Relaxed structures from a DFT study of interstitial P in In3AlAs4 (P-43m)

They can include metastable forms and reference structures, such as a clean host or a free molecule. Learned potentials proposed many of the starting structures, and made any amorphous part.

A periodic cell (Al12As48In36P, charge -1), relaxed in r2SCAN+rVV10:
97
Lattice="5.9727 11.9455 5.9727 5.9727 5.9727 -11.9455 -5.9727 11.9455 -5.9727" pbc="T T T"
As 2.3 19.95 -15.565
In 2.991 11.945 -14.918
In 2.978 23.869 -14.938
In 3.137 17.729 -14.719
As 4.532 13.392 -13.36
As 4.53 25.314 -13.379
As 1.389 16.422 -13.322
As 4.644 19.332 -13.251
In 2.968 20.927 -11.985
In 3.06 8.945 -11.934
Al 0.018 11.958 -11.929
Al 5.965 11.973 -11.932
In -2.984 14.94 -11.924
In 2.976 14.909 -11.895
Al 0.008 17.93 -11.934
Al 6.027 17.918 -11.87
Al 5.964 23.897 -11.945
As 4.533 10.574 -10.475
As 1.389 13.4 -10.468
As 7.396 13.389 -10.5
As -1.431 16.513 -10.509
As 4.551 16.486 -10.498
As 1.43 19.371 -10.52
As 7.399 19.396 -10.504
As 4.535 22.471 -10.517
As 7.403 25.305 -10.51
In 3.004 5.979 -8.984
In 0.012 8.971 -8.95
In 2.992 17.938 -8.966
In 8.889 17.891 -9.025
In 2.987 23.907 -8.955
In 5.955 26.846 -8.963
In 5.964 9.035 -8.868
In 2.964 11.985 -8.941
In 5.949 14.916 -8.928
In -0.037 14.96 -8.916
In 5.977 20.945 -8.934
As 4.549 7.397 -7.404
As 1.412 10.55 -7.388
As -1.454 13.365 -7.373
As 4.506 13.401 -7.354
As 1.427 16.526 -7.402
As 7.384 16.483 -7.395
As 4.55 19.363 -7.398
As 1.43 22.488 -7.392
As 7.428 22.468 -7.361
As 4.539 25.315 -7.378
As 7.36 10.66 -7.291
Al 0.009 5.997 -5.955
In 3.006 9.003 -5.998
In 8.941 14.914 -5.972
In -3.036 14.965 -6.043
Al 5.979 17.933 -5.966
Al 0.041 17.99 -5.975
In 3.02 20.951 -5.974
Al -0.012 11.961 -5.935
Al 5.96 12.051 -5.88
In 2.958 14.971 -5.948
As 1.445 7.455 -4.575
As 10.507 16.449 -4.551
As -1.406 16.574 -4.621
As 1.473 19.389 -4.562
As -1.418 10.476 -4.541
As 4.528 10.562 -4.527
As 1.405 13.399 -4.52
As 7.386 13.446 -4.464
As 4.542 16.517 -4.529
As 7.414 19.365 -4.545
As 4.565 22.49 -4.529
In 2.989 6.04 -3.024
In 0.017 8.95 -2.97
In 5.976 8.999 -2.997
In 2.962 11.969 -2.959
In -0.094 14.949 -3.011
In 2.969 17.933 -2.978
In -0.009 20.873 -3.007
In 2.97 23.892 -2.974
In -0.012 2.993 -2.94
In 5.963 14.998 -2.925
As 1.424 4.653 -1.48
As 4.567 7.427 -1.454
As 1.436 22.397 -1.461
As 1.429 10.517 -1.401
As 4.536 13.396 -1.409
As 1.392 16.493 -1.447
As 7.426 16.533 -1.397
As 4.554 19.345 -1.432
In 2.995 8.939 -0.007
Al 5.967 11.96 0.017
In 2.977 14.972 -0.002
In 2.986 20.877 0.001
P 0.65 1.883 0.634
As 4.539 10.505 1.418
As 7.393 13.391 1.449
As 4.556 16.505 1.434
As 4.445 13.324 4.435
Al 5.884 11.844 5.843

A periodic cell (Al12As48In36P, charge +1), relaxed in r2SCAN+rVV10:
97
Lattice="5.9727 11.9455 5.9727 5.9727 5.9727 -11.9455 -5.9727 11.9455 -5.9727" pbc="T T T"
As 1.413 19.449 -16.466
In 0.087 14.991 -15.043
In 2.971 18.124 -14.809
As 1.437 16.527 -13.397
As 4.578 19.451 -13.279
As 4.552 25.305 -13.332
Al 0.002 11.98 -11.97
In 2.967 14.958 -11.957
Al -0.038 17.917 -11.975
Al 5.832 23.69 -11.964
Al 5.932 6.11 -11.931
In 2.951 8.938 -11.883
Al 5.969 17.917 -11.941
In 2.872 20.891 -11.912
As 4.517 10.566 -10.555
As 1.406 13.414 -10.528
As 7.389 13.395 -10.524
As -1.472 16.528 -10.54
As 4.534 16.498 -10.525
As 1.366 19.307 -10.507
As 4.427 22.371 -10.472
As 7.166 24.871 -10.314
In 3.006 5.958 -8.952
In 0.015 9.033 -8.98
In 5.939 9.051 -8.965
In 2.979 11.987 -8.993
In -2.883 12.059 -9.032
In 5.964 14.948 -8.963
In 0.011 15.028 -8.998
In 2.986 17.932 -8.966
In 5.956 20.873 -8.965
In 8.968 17.921 -8.945
In 2.994 23.925 -8.927
In 9.003 23.712 -8.83
As 4.609 25.367 -7.453
As 4.542 7.435 -7.429
As 1.438 10.557 -7.415
As 7.392 10.558 -7.403
As 4.543 13.375 -7.421
As -1.417 13.495 -7.432
As 1.43 16.53 -7.393
As 7.402 16.493 -7.403
As 4.54 19.335 -7.39
As 10.472 19.412 -7.406
As 1.426 22.471 -7.401
As 7.354 22.385 -7.334
Al 0.05 12.08 -6.072
In 2.983 8.972 -5.991
Al 5.963 11.961 -5.971
In 2.985 14.93 -6.016
In 8.946 14.937 -5.965
In -3.005 15 -5.971
Al -0.012 17.948 -5.972
Al 5.976 17.912 -5.972
In 2.983 20.91 -5.99
In 3.029 26.837 -5.987
P -3.588 10.235 -5.317
As 1.399 7.42 -4.584
As 4.536 10.524 -4.556
As -1.447 10.826 -4.57
As 1.448 13.396 -4.552
As 4.575 16.427 -4.587
As 10.527 16.521 -4.593
As 4.55 22.482 -4.582
As 7.405 13.367 -4.541
As -1.428 16.521 -4.542
As 7.38 19.318 -4.498
As 1.442 19.357 -4.538
In -0.094 8.983 -3.09
In 2.972 17.811 -3.088
In 0.015 2.99 -2.985
In 2.97 6.025 -2.992
In 5.963 8.976 -2.99
In 2.978 11.938 -2.992
In -0.009 14.934 -3.014
In 5.971 14.896 -2.977
In 0.068 20.878 -2.9
As 4.695 19.148 -1.588
As -1.458 7.433 -1.462
As 1.372 10.51 -1.478
As 1.415 4.585 -1.449
As 4.532 7.435 -1.423
As 4.539 13.342 -1.416
As 7.453 16.422 -1.447
As 1.429 16.458 -1.446
As 1.468 22.709 -1.438
Al -0.008 6.012 -0.026
In 2.971 8.989 0.003
Al 5.971 11.918 0.019
In 2.979 14.902 -0.006
Al 6.053 17.816 -0.009
In 2.908 19.88 0.028
As 1.435 13.354 1.434
As 7.394 13.382 1.41
As 4.555 16.46 1.408
As 4.58 10.493 1.49
In 2.986 6.008 2.98

A periodic cell (Al12As48In36P, charge +3), relaxed in r2SCAN+rVV10:
97
Lattice="5.9727 11.9455 5.9727 5.9727 5.9727 -11.9455 -5.9727 11.9455 -5.9727" pbc="T T T"
As 1.389 19.37 -16.527
In 2.983 11.956 -14.931
As 4.525 13.404 -13.39
As 1.398 16.483 -13.388
As 4.562 19.375 -13.355
As 4.547 25.3 -13.368
Al 5.976 12.081 -11.938
In 2.998 14.965 -11.946
Al 0.013 17.907 -11.921
Al 5.974 17.91 -11.942
In 2.988 20.893 -11.907
Al 5.97 23.866 -11.945
Al 5.973 29.713 -11.942
As 1.446 13.364 -10.554
As 4.582 10.479 -10.549
As -1.411 16.443 -10.526
As 4.542 16.506 -10.512
As 1.424 19.335 -10.504
As 7.381 19.383 -10.534
As 4.537 22.465 -10.512
As 7.394 25.298 -10.52
In 8.96 11.952 -8.955
In 0.039 14.921 -8.958
In 5.973 14.965 -8.96
In -0.003 20.891 -8.956
In 5.933 20.898 -8.959
In 2.968 23.878 -8.959
In 5.968 26.835 -8.964
In 2.907 12.015 -8.867
In 2.984 17.92 -8.949
In 5.969 8.946 -8.759
As 4.5 7.347 -7.351
As 1.419 10.47 -7.385
As 7.438 10.543 -7.357
As -1.38 13.319 -7.444
As 4.581 13.37 -7.403
As 1.44 16.476 -7.402
As 7.413 16.493 -7.367
As 4.536 19.342 -7.395
As 10.557 19.374 -7.359
As 1.421 22.442 -7.401
As 7.358 22.495 -7.436
As 4.535 25.301 -7.406
Al 0.024 11.933 -5.959
In -2.786 14.918 -5.972
In 2.988 14.918 -5.974
In 8.955 14.888 -5.972
Al 0.029 17.905 -5.976
Al 5.941 17.905 -5.974
In 2.982 20.899 -5.975
In 8.761 20.898 -5.966
Al 5.944 23.886 -5.966
In 2.985 8.949 -5.932
Al 5.968 11.933 -5.943
As -1.442 10.509 -4.574
As 1.434 19.339 -4.553
As 1.389 7.392 -4.525
As 4.542 10.504 -4.531
As 1.439 13.362 -4.547
As 7.389 13.366 -4.535
As 10.495 16.444 -4.527
As -1.385 16.517 -4.505
As 4.542 16.47 -4.549
As 7.354 19.299 -4.502
As 4.539 22.452 -4.547
In 3.08 6.043 -3.068
In -0.001 8.992 -2.972
In 2.995 11.947 -2.987
In 0.037 14.92 -2.983
In 5.968 14.927 -2.988
In 2.984 17.905 -3.002
In 8.954 17.89 -2.986
In -0.002 20.861 -2.987
In 5.936 20.899 -2.98
In 2.984 23.862 -2.988
In -2.895 11.879 -2.896
As 1.394 4.506 -1.388
As 4.54 7.397 -1.39
As 1.433 10.534 -1.428
As 4.547 13.37 -1.434
As 1.432 16.492 -1.434
As 7.396 16.479 -1.431
As 4.536 19.329 -1.434
As 1.443 22.416 -1.447
P -0.003 2.985 -0.008
In 2.985 8.992 0.003
Al 5.969 11.933 -0.029
In 2.983 14.925 -0.036
In 8.963 14.926 -0.034
Al 5.976 17.913 -0.026
In 2.979 20.861 -0.001
As 4.577 10.52 1.442
As 7.442 13.326 1.384
As 4.506 16.524 1.388
As 1.451 7.437 1.453
In 5.975 14.925 2.787
In 2.89 11.878 2.892

A periodic cell (Al12As48In36P, atomic moments summing to 0.5 μB), relaxed in r2SCAN+rVV10:
97
Lattice="5.9727 11.9455 5.9727 5.9727 5.9727 -11.9455 -5.9727 11.9455 -5.9727" pbc="T T T"
As 2.104 19.921 -15.804
In 2.995 11.929 -14.917
In 2.997 23.908 -14.918
In 3.108 17.775 -14.801
As 4.549 13.37 -13.365
As 1.404 16.453 -13.351
As 4.55 25.337 -13.363
As 4.596 19.346 -13.314
Al 0.014 11.963 -11.933
In 2.99 14.919 -11.928
Al 0.013 17.938 -11.943
Al 5.99 17.922 -11.924
In 3.003 20.916 -11.929
Al 5.973 23.902 -11.94
As 7.36 19.392 -10.553
As 4.528 10.528 -10.508
As 1.419 13.391 -10.496
As 7.402 13.369 -10.509
As -1.418 16.503 -10.527
As 4.555 16.485 -10.518
As 1.438 19.358 -10.513
As 4.555 22.48 -10.501
As 7.41 25.303 -10.5
In 8.824 17.854 -9.092
In 2.993 5.987 -8.977
In 0.004 8.966 -8.951
In 2.964 11.95 -8.956
In 3.003 17.921 -8.967
In 2.985 23.9 -8.95
In 5.965 26.849 -8.963
In -3.011 11.958 -8.944
In -0.012 14.947 -8.949
In 5.945 14.904 -8.948
In 5.983 20.929 -8.936
In 5.946 9.171 -8.772
As 10.341 19.258 -7.572
As 4.563 7.412 -7.415
As 1.416 10.529 -7.387
As -1.447 13.385 -7.378
As 4.514 13.371 -7.38
As 1.441 16.5 -7.409
As 7.369 16.467 -7.406
As 4.549 19.359 -7.401
As 1.433 22.474 -7.393
As 7.418 22.465 -7.364
As 4.542 25.317 -7.384
As 7.431 10.668 -7.246
Al 11.744 17.739 -6.169
In 2.988 2.992 -5.961
Al 0.007 5.992 -5.953
In 2.995 8.976 -5.98
Al -0.001 11.965 -5.957
In 2.978 14.949 -5.96
In 8.915 14.905 -5.972
In -2.809 15.144 -5.999
Al 5.969 17.922 -5.976
Al 0.091 18.003 -5.997
In 8.992 20.858 -5.987
In 3.036 20.959 -5.971
Al 5.945 12.034 -5.878
As -1.413 10.485 -4.563
As 1.5 19.391 -4.561
As 1.443 7.424 -4.55
As 4.534 10.531 -4.528
As 1.425 13.385 -4.527
As 7.38 13.422 -4.467
As 10.474 16.431 -4.536
As 4.547 16.5 -4.537
As -1.281 16.639 -4.512
As 7.397 19.351 -4.544
As 4.568 22.502 -4.516
In 2.989 5.986 -3.011
In 0.013 8.952 -2.978
In 5.982 8.979 -2.989
In 2.975 11.95 -2.966
In 0.006 14.941 -2.963
In 2.991 17.925 -2.982
In -0.003 20.875 -3.027
In 5.969 14.989 -2.932
As 4.562 7.399 -1.452
As 1.429 22.398 -1.466
As 1.436 4.564 -1.448
As 1.425 10.513 -1.412
As 4.54 13.387 -1.418
As 1.438 16.506 -1.413
As 7.423 16.529 -1.397
As 4.554 19.345 -1.423
Al 0.009 5.971 0.011
In 2.994 8.93 -0.021
Al 5.966 11.95 0.001
In 3.003 14.957 0.014
In 2.978 20.876 0.001
P 0.523 1.857 0.504
As 4.536 10.494 1.4
As 7.395 13.378 1.433
As 4.573 16.495 1.449
In 5.952 14.89 3.024

A periodic cell (Al12As48In36P, charge +2, atomic moments summing to 0.6 μB), relaxed in r2SCAN+rVV10:
97
Lattice="5.9727 11.9455 5.9727 5.9727 5.9727 -11.9455 -5.9727 11.9455 -5.9727" pbc="T T T"
As 1.417 19.468 -16.474
In 0.032 15.024 -14.976
In 3.047 11.815 -14.833
In 2.958 18.12 -14.814
As 4.525 13.405 -13.38
As 1.446 16.536 -13.377
As 4.55 25.331 -13.337
Al 0.019 12 -11.972
In -2.94 14.919 -11.953
Al -0.017 17.947 -11.963
Al 5.87 23.746 -11.984
Al 5.924 6.124 -11.927
In 2.976 8.971 -11.905
In 2.986 14.971 -11.941
In 2.916 20.912 -11.938
As 4.537 10.577 -10.551
As 1.419 13.429 -10.526
As -1.451 16.546 -10.54
As 4.551 16.518 -10.525
As 1.402 19.344 -10.516
As 4.478 22.411 -10.49
As 7.194 24.993 -10.334
In 3.012 5.988 -8.957
In 0.05 9.072 -9.016
In 5.95 9.067 -8.951
In 2.998 12.005 -8.994
In -2.868 12.075 -9.032
In 0.03 15.046 -8.994
In 5.981 14.97 -8.964
In 3.001 17.952 -8.97
In 5.97 20.888 -8.969
In 2.992 23.931 -8.952
As 4.556 7.446 -7.427
As 1.458 10.568 -7.42
As 7.414 10.579 -7.404
As 4.558 13.398 -7.426
As -1.406 13.509 -7.434
As 1.449 16.549 -7.395
As 7.412 16.52 -7.407
As 4.548 19.358 -7.394
As 10.49 19.424 -7.423
As 7.37 22.424 -7.363
As 1.432 22.491 -7.411
As 4.591 25.363 -7.444
Al 0.053 12.08 -6.091
Al 0.093 5.899 -5.981
In 3.002 8.99 -5.993
Al 5.973 11.98 -5.979
In 2.995 14.942 -6.017
In -2.988 15.017 -5.977
In 8.943 14.958 -5.969
Al 5.982 17.934 -5.979
Al 0.001 17.968 -5.984
In 2.985 20.932 -6.004
P -3.646 10.327 -5.255
As 1.415 7.443 -4.584
As 4.551 10.543 -4.565
As -1.442 10.742 -4.608
As 1.446 13.4 -4.56
As -1.414 16.545 -4.552
As 4.583 16.451 -4.588
As 10.527 16.536 -4.591
As 4.555 22.503 -4.598
As 7.407 13.39 -4.548
As 7.4 19.345 -4.524
As 1.451 19.383 -4.546
In 2.981 17.841 -3.095
In 0.028 3.018 -2.99
In 2.989 6.039 -2.993
In -0.047 8.959 -3.023
In 5.977 8.996 -3.003
In 2.999 11.961 -3.007
In 5.982 14.923 -2.979
In 0.016 14.969 -3.033
In 0.03 20.881 -2.936
As 4.731 19.186 -1.614
As 1.432 4.601 -1.453
As 1.403 10.537 -1.479
As 4.551 7.454 -1.435
As 4.549 13.368 -1.424
As -1.367 13.479 -1.378
As 1.45 16.486 -1.45
As 7.462 16.451 -1.449
As 1.497 22.677 -1.428
Al 0.019 6.018 -0.015
In 2.992 9 -0.004
Al 5.985 11.948 0.006
Al 0.01 11.954 -0.004
In 2.991 14.92 -0.01
In 2.981 19.954 0.006
As 1.433 7.447 1.419
As 1.439 13.375 1.42
As 7.404 13.401 1.416
As 4.565 16.485 1.398
As 4.586 10.529 1.474
In 2.995 6.023 2.967
In 2.996 11.969 2.989

A periodic cell (Al12As48In36P, charge -1), relaxed in r2SCAN+rVV10:
97
Lattice="5.9727 11.9455 5.9727 5.9727 5.9727 -11.9455 -5.9727 11.9455 -5.9727" pbc="T T T"
In 0.014 14.925 -14.934
In 2.983 23.86 -14.919
As 1.457 16.478 -13.386
As 5.378 19.795 -12.511
In 2.992 14.89 -11.959
Al 0.018 17.909 -11.967
In 2.984 8.978 -11.949
In 2.982 20.936 -11.93
Al 6.11 17.712 -11.76
As 1.451 19.332 -10.55
As 4.566 10.506 -10.504
As 1.419 13.367 -10.519
As 4.532 16.378 -10.457
As -1.416 16.504 -10.516
As 4.518 22.541 -10.47
As 7.532 19.245 -10.369
In 3.001 5.98 -8.97
In 0.014 8.968 -8.98
In -2.991 11.953 -8.956
In 3.004 11.953 -8.972
In 0.002 14.931 -8.954
In 3.026 17.927 -8.98
In 5.981 20.88 -9.021
In 6.045 8.956 -8.947
In 5.985 14.867 -8.92
In 9.056 17.853 -8.853
In 3 23.964 -8.917
As 4.571 7.402 -7.415
As 1.443 10.521 -7.424
As -1.426 13.374 -7.393
As 4.484 13.408 -7.37
As 1.433 16.518 -7.433
As 7.408 16.453 -7.38
As 4.568 19.353 -7.412
As 1.439 22.483 -7.417
As 7.387 22.459 -7.424
As 4.562 25.361 -7.359
As 7.339 10.598 -7.348
Al 0.015 18.009 -6.076
In 2.982 3.009 -5.954
In 3 8.956 -5.993
Al 0.006 11.931 -5.984
Al 5.908 11.999 -5.964
In -2.987 14.936 -5.958
In 8.954 14.891 -5.953
In 2.942 14.968 -5.951
Al 5.976 17.901 -5.981
In 3 20.915 -5.998
Al 5.98 23.882 -5.976
As -4.635 13.349 -4.655
As -1.438 16.651 -4.698
As 1.436 7.391 -4.577
As -1.396 10.47 -4.564
As 4.5 10.554 -4.551
As 10.513 16.476 -4.552
As 7.405 19.345 -4.564
As 1.452 19.357 -4.582
As 4.54 22.473 -4.551
As 1.409 13.359 -4.541
As 7.37 13.382 -4.52
As 4.532 16.508 -4.539
In -0.054 15.024 -3.16
In 6.01 9.017 -3.069
In -3.071 11.87 -3.144
In 2.997 5.992 -2.994
In 0.018 8.914 -2.985
In 5.951 14.943 -2.978
In 2.987 17.945 -2.975
In 0.02 20.867 -2.997
In 2.957 11.954 -2.939
P -2.209 14.006 -2.296
As 1.437 4.545 -1.456
As 4.585 7.47 -1.522
As 1.407 16.5 -1.487
As -1.42 7.367 -1.435
As 1.464 10.432 -1.419
As 4.535 13.378 -1.41
As 7.406 16.499 -1.439
As -1.426 19.336 -1.432
As 4.577 19.356 -1.449
As 1.432 22.446 -1.444
Al 0.015 5.951 0
In 3.031 8.907 0.005
Al 5.969 11.929 0
In 2.893 14.881 -0.007
Al 0 17.906 -0.003
Al 5.966 17.904 -0.009
In 3.003 20.883 -0.02
As 1.44 7.38 1.43
As 4.564 10.491 1.436
As 7.394 13.374 1.419
As 4.501 16.478 1.379
As 1.432 19.348 1.411
In 5.957 14.954 2.951
In 2.982 17.907 2.971
As 4.566 13.409 4.553
Al 5.933 11.925 5.921

A periodic cell (Al12As48In36P, charge -1), relaxed in r2SCAN+rVV10:
97
Lattice="5.9727 11.9455 5.9727 5.9727 5.9727 -11.9455 -5.9727 11.9455 -5.9727" pbc="T T T"
As 1.408 19.365 -16.488
In 2.975 17.964 -14.912
In 3.018 23.901 -14.846
As 4.556 13.402 -13.354
As 1.403 16.498 -13.388
Al -0.11 17.839 -11.953
Al 5.969 11.957 -11.924
In 2.979 14.968 -11.948
Al 5.972 17.933 -11.942
In 2.897 20.781 -11.907
As 4.133 23.34 -11.372
As 4.514 10.527 -10.536
As 1.418 13.395 -10.536
As 7.394 13.353 -10.472
As -1.523 16.42 -10.537
As 4.534 16.525 -10.512
As 1.265 19.234 -10.524
P 3.924 21.619 -9.734
In 0.021 8.993 -8.995
In 5.933 8.983 -8.962
In -2.963 11.985 -8.988
In 2.98 11.976 -8.973
In -0.008 14.956 -8.972
In 5.965 14.958 -8.962
In 2.97 17.974 -8.963
In 2.958 23.925 -8.979
In 5.984 26.878 -9.01
In 8.93 17.928 -8.932
In 6.052 20.77 -8.863
As 4.512 7.389 -7.42
As 1.427 10.548 -7.407
As 7.37 10.486 -7.385
As -1.423 13.402 -7.402
As 4.531 13.394 -7.412
As 1.415 16.511 -7.411
As 7.408 16.473 -7.38
As 1.342 22.535 -7.369
As 7.416 22.492 -7.441
As 4.563 25.312 -7.447
As 4.573 19.247 -7.311
In 2.993 20.947 -6.076
Al 0.014 5.994 -5.997
In 2.984 8.972 -5.985
In -2.896 9.057 -6.001
Al -5.965 11.95 -5.987
Al 0.024 11.995 -5.969
Al 5.953 11.956 -5.979
In -2.987 14.947 -5.958
In 2.97 14.949 -5.988
In 8.989 14.871 -5.996
Al -0.008 17.937 -5.975
In 8.953 20.919 -6.004
Al 5.977 23.898 -5.998
Al 5.983 17.851 -5.924
As 1.421 7.421 -4.551
As 10.513 16.486 -4.577
As 1.442 19.404 -4.607
As 7.407 19.355 -4.567
As 4.543 22.477 -4.584
As 4.53 10.527 -4.547
As -1.395 10.596 -4.525
As 1.425 13.417 -4.525
As 7.327 13.42 -4.543
As -1.439 16.522 -4.534
As 4.521 16.487 -4.541
In 3.019 17.998 -3.055
In 0.044 21.049 -3.128
In 0.011 3.002 -2.988
In -2.941 6.006 -2.996
In 2.972 5.977 -2.994
In -0.003 8.981 -2.987
In 5.973 8.977 -2.979
In 2.972 11.954 -2.99
In 5.913 14.948 -2.991
In 0 15 -2.966
In 8.951 17.913 -3.016
As -1.326 19.511 -1.584
As 1.525 16.545 -1.493
As 7.383 16.492 -1.457
As 4.574 19.388 -1.457
As 1.46 22.506 -1.459
As 1.421 4.56 -1.414
As 4.526 7.408 -1.435
As 1.422 10.523 -1.42
As -1.412 13.412 -1.415
As 4.511 13.397 -1.434
Al 0.229 18.136 -0.163
In 8.906 14.874 -0.055
In 2.949 8.928 0.008
Al 5.884 11.962 0.01
In 3.005 14.979 -0.012
As 4.454 10.57 1.394
As 1.464 13.387 1.399
As 7.361 13.362 1.416
As 4.573 16.514 1.419
As 1.565 19.448 1.41
As 4.549 13.384 4.534

A periodic cell (Al6As24In18P, charge -1), relaxed in r2SCAN+rVV10:
49
Lattice="-5.9727 -5.9727 5.9727 -5.9727 5.9727 5.9727 -5.9727 0 -11.9455" pbc="T T T"
As -7.393 -1.408 -10.429
As -7.389 1.384 -7.417
As -10.42 -1.518 -7.272
Al -5.99 -0.058 -5.962
Al -11.872 0.017 -5.985
In -8.909 2.944 -5.976
In -8.852 -3.03 -5.879
Al -11.917 5.919 -5.928
As -13.312 -1.401 -4.584
As -10.473 -4.593 -4.53
As -7.395 -1.409 -4.46
As -4.58 1.305 -4.492
As -10.463 1.425 -4.513
In -11.982 -3.043 -3.057
In -5.958 -2.957 -2.953
In -14.856 -0.054 -2.953
In -11.914 2.974 -2.98
In -2.993 -0.09 -2.929
In -8.942 0.01 -2.889
As -10.571 -1.526 -1.499
As -16.443 -1.447 -1.4
As -13.312 1.411 -1.412
As -7.298 1.489 -1.448
As -10.493 4.52 -1.41
As -4.555 -1.463 -1.33
In -9.069 -3.313 -0.142
Al -11.845 -0.001 -0.007
In -8.915 2.956 -0.004
Al -5.975 -0.046 0.115
As -8.222 -1.058 0.598
As -13.325 -1.426 1.355
As -4.455 1.511 1.391
As -10.497 1.484 1.485
As -7.378 4.521 1.45
P -6.512 -1.013 2.262
In -11.923 -2.949 2.929
In -14.899 -0.095 2.965
In -8.882 0.011 3.02
In -3.062 -0.013 3.021
In -5.912 2.981 2.989
In -5.809 -3.211 3.11
As -10.45 -1.454 4.501
As -13.295 1.303 4.483
As -7.393 -4.631 4.593
As -7.367 1.5 4.597
In -8.877 -2.943 5.955
Al -11.886 -0.076 5.973
In -8.91 3.008 6.044
As -10.425 1.33 7.388

A periodic cell (Al6As24In18P, charge +1), relaxed in r2SCAN+rVV10:
49
Lattice="-5.9727 -5.9727 5.9727 -5.9727 5.9727 5.9727 -5.9727 0 -11.9455" pbc="T T T"
As -7.286 1.303 -7.582
As -10.587 -1.46 -7.319
In -8.711 -2.887 -6.173
In -8.741 2.838 -6.079
Al -5.902 -0.003 -6.031
As -7.367 -1.342 -4.582
As -10.467 1.462 -4.648
As -4.577 1.489 -4.603
As -10.076 -4.421 -4.544
In -11.806 3.227 -3.247
In -11.884 -3.043 -3.13
In -5.988 -2.944 -3.038
In -8.98 0.036 -3.022
In -3.135 0.016 -3.034
In -14.75 0.118 -2.996
As -13.122 1.537 -1.573
As -10.509 -1.46 -1.516
As -16.211 -1.435 -1.456
As -7.411 1.441 -1.459
As -10.43 4.59 -1.48
As -4.632 -1.39 -1.416
Al -11.915 -0.015 -0.06
In -8.959 -2.943 -0.015
Al -6.043 0.041 0.043
In -8.999 2.938 -0.03
Al -0.916 -0.114 0.051
P -16.702 -0.553 0.67
As -13.346 -1.429 1.369
As -10.541 1.418 1.423
As -1.96 -1.657 1.543
As -7.429 -1.42 1.469
As -4.689 1.536 1.517
As -7.528 4.532 1.456
In -11.956 -2.963 2.961
In -5.984 -2.979 3.011
In -8.978 0.025 2.997
In -14.691 0.038 3.104
In -3.21 0.051 3.06
In -6.098 3.112 3.115
As -7.639 -4.434 4.483
As -10.594 -1.371 4.535
As -7.461 1.445 4.602
As -13.258 1.519 4.647
In -9.281 2.792 5.912
In -9.132 -2.917 6.015
Al -12.02 -0.055 6.046
Al -6.015 0.007 6.01
As -7.424 -1.464 7.38
As -10.629 1.287 7.525

A periodic cell (Al12As48In36P, charge +1), relaxed in r2SCAN+rVV10:
97
Lattice="5.9727 11.9455 5.9727 5.9727 5.9727 -11.9455 -5.9727 11.9455 -5.9727" pbc="T T T"
As 1.388 19.34 -16.517
In 2.878 12.143 -14.987
In -0.033 14.897 -14.829
As 4.514 13.462 -13.384
As 1.431 16.533 -13.41
As 4.529 25.308 -13.382
In 3.054 9.007 -12.033
Al 0.002 17.938 -11.989
In 2.984 20.925 -11.96
Al 5.959 23.883 -11.956
Al 0.023 11.927 -11.946
Al 5.966 12.076 -11.923
In 2.987 15.019 -11.946
Al 5.994 29.653 -11.798
As 4.575 10.546 -10.554
As 1.434 13.407 -10.558
As 1.423 19.351 -10.56
As 7.299 25.426 -10.583
As 7.388 13.452 -10.487
As -1.405 16.508 -10.544
As 4.555 16.548 -10.508
As 4.54 22.47 -10.52
In 2.957 6.015 -8.969
In 5.96 8.97 -8.972
In 2.973 11.95 -9.011
In 8.931 11.963 -8.976
In 0.009 14.933 -8.979
In 8.811 17.759 -9.001
In 2.97 17.949 -8.967
In 2.982 23.905 -8.976
In 5.891 14.924 -8.938
In 5.959 20.916 -8.946
As 1.441 22.403 -7.479
As 7.424 22.503 -7.46
As 4.526 7.43 -7.413
As 7.39 10.528 -7.418
As 1.411 10.553 -7.443
As 4.502 13.344 -7.402
As -1.435 13.384 -7.431
As 7.314 16.423 -7.361
As 1.423 16.499 -7.423
As 4.546 19.346 -7.402
As 4.512 25.282 -7.345
As 10.307 18.89 -7.149
In 2.983 3.069 -6.006
Al 0.023 6.063 -5.992
In -2.96 8.969 -5.984
In 2.99 9.032 -6.01
Al 5.961 11.942 -5.98
Al 0.001 11.967 -5.984
In -3.062 14.911 -6.05
In 2.981 14.944 -5.988
In 8.954 14.916 -5.965
Al -0.02 17.897 -5.988
Al 5.96 17.928 -5.954
In 2.97 20.881 -5.984
As 1.424 7.502 -4.577
As -1.429 10.549 -4.563
As 1.412 13.409 -4.555
As 7.379 13.373 -4.551
As -1.495 16.484 -4.584
As 1.401 19.332 -4.557
As 7.434 19.383 -4.609
As 4.605 22.387 -4.582
As 4.524 10.557 -4.534
As 4.525 16.5 -4.54
As 10.468 16.396 -4.418
In 3.056 6.098 -3.108
In 5.962 8.944 -3.048
In -0.003 9.021 -2.976
In -2.971 11.989 -3.01
In 2.98 12.008 -2.978
In 5.963 14.936 -2.996
In -0.004 14.965 -2.983
In 2.973 17.929 -2.988
In -0.01 20.879 -2.985
In 6.017 20.869 -3
In 3.1 23.773 -2.989
As -0.73 4.215 -2.444
As 1.468 4.789 -1.472
As 4.546 19.365 -1.455
As 4.561 7.42 -1.438
As 1.444 10.562 -1.427
As -1.42 13.398 -1.429
As 4.567 13.4 -1.391
As 1.47 16.49 -1.389
As 7.363 16.528 -1.44
As 1.441 22.44 -1.446
Al 5.964 11.826 -0.097
In 2.979 8.96 -0.028
Al 0.024 11.988 0.002
In 3.102 15.002 0.101
As 7.574 13.137 1.233
As 4.54 10.495 1.417
As 1.462 13.426 1.44
P 4.517 16.808 1.392
In 5.954 13.796 3.036
